Relaxed crystal structures

Nd2Au3Sn6 (I4mm), relaxed in r2SCAN:
{"group": "I4mm", "cell": {"a": 4.536, "c": 27.003}, "sites": [["Nd", "2a", 0, 0, 0], ["Nd", "2a", 0, 0, 0.3076], ["Au", "2a", 0, 0, 0.5507], ["Au", "4b", 0, 0.5, 0.3985], ["Sn", "2a", 0, 0, 0.4543], ["Sn", "2a", 0, 0, 0.8349], ["Sn", "4b", 0, 0.5, 0.1092], ["Sn", "4b", 0, 0.5, 0.2165]]}

Cs5AuSn4 (P-4m2), relaxed in r2SCAN:
{"group": "P-4m2", "cell": {"a": 7.141, "c": 10.613}, "sites": [["Cs", "1b", 0.5, 0.5, 0], ["Cs", "2g", 0, 0.5, 0.2153], ["Cs", "2g", 0, 0.5, 0.6155], ["Au", "1c", 0.5, 0.5, 0.5], ["Sn", "4j", 0.2085, 0, 0.0966]]}

Cs2AuSn2 (I-4), relaxed in r2SCAN:
{"group": "I-4", "cell": {"a": 11.695, "c": 6.519}, "sites": [["Cs", "8g", 0.2959, 0.1227, 0.8815], ["Au", "2a", 0, 0, 0], ["Au", "2d", 0, 0.5, 0.75], ["Sn", "8g", 0.1296, 0.0328, 0.354]]}

CsK4AuSn4 (I-4), relaxed in r2SCAN:
{"group": "I-4", "cell": {"a": 10.686, "c": 7.234}, "sites": [["K", "8g", 0.2349, 0.1263, 0.8652], ["Cs", "2d", 0, 0.5, 0.75], ["Au", "2c", 0, 0.5, 0.25], ["Sn", "8g", 0.1277, 0.0582, 0.3598]]}

CsNa4AuSn4 (I-4), relaxed in r2SCAN:
{"group": "I-4", "cell": {"a": 10.023, "c": 6.749}, "sites": [["Na", "8g", 0.2357, 0.1259, 0.8344], ["Cs", "2d", 0, 0.5, 0.75], ["Au", "2c", 0, 0.5, 0.25], ["Sn", "8g", 0.1292, 0.0723, 0.3459]]}

CsRb4AuSn4 (I-4), relaxed in r2SCAN:
{"group": "I-4", "cell": {"a": 10.986, "c": 7.463}, "sites": [["Rb", "8g", 0.2357, 0.1274, 0.873], ["Cs", "2d", 0, 0.5, 0.75], ["Au", "2c", 0, 0.5, 0.25], ["Sn", "8g", 0.126, 0.0535, 0.3645]]}

Cs4KAuSn4 (I-4), relaxed in r2SCAN:
{"group": "I-4", "cell": {"a": 12.235, "c": 8.491}, "sites": [["Cs", "8g", 0.2625, 0.1553, 0.7525], ["K", "2a", 0, 0, 0], ["Au", "2c", 0, 0.5, 0.25], ["Sn", "8g", 0.1083, 0.0577, 0.3802]]}

K4AuTlSn3 (P1), relaxed in r2SCAN:
{"group": "P1", "cell": {"a": 8.438, "b": 8.365, "c": 6.696, "alpha": 66.07, "beta": 65.79, "gamma": 80.41}, "sites": [["K", "1a", 0.421, 0.821, 0.754], ["K", "1a", 0.6376, 0.0741, 1.0224], ["K", "1a", 0.9088, 0.5488, 0.4149], ["K", "1a", 0.1642, 0.3317, 0.8872], ["Au", "1a", 0.0171, -0.052, 0.0244], ["Tl", "1a", 0.2365, 0.8407, 0.3158], ["Sn", "1a", 0.8491, 0.0244, 0.4304], ["Sn", "1a", 0.9499, 0.7557, 0.8049], ["Sn", "1a", 0.1196, 0.1239, 0.5279]]}
